Relaxed crystal structures

NaLiFe2O4 (I-4), relaxed in r2SCAN+U:
{"group": "I-4", "cell": {"a": 4.778, "c": 8.617}, "sites": [["Fe", "2a", 0, 0, 0], ["Fe", "2c", 0, 0.5, 0.25], ["Na", "2b", 0, 0, 0.5], ["Li", "2d", 0, 0.5, 0.75], ["O", "8g", 0.2015, 0.2342, 0.1339]]}

AgFeO2 (I-42d), relaxed in r2SCAN+U:
{"group": "I-42d", "cell": {"a": 5.069, "c": 8.634}, "sites": [["Fe", "4a", 0, 0, 0], ["Ag", "4b", 0, 0, 0.5], ["O", "8d", 0.1699, 0.25, 0.125]]}

LiFeO2 (P-4n2), relaxed in r2SCAN+U:
{"group": "P-4n2", "cell": {"a": 4.938, "c": 2.933}, "sites": [["Li", "2a", 0, 0, 0], ["Fe", "2c", 0, 0.5, 0.25], ["O", "4g", 0.2991, 0.7991, 0.25]]}
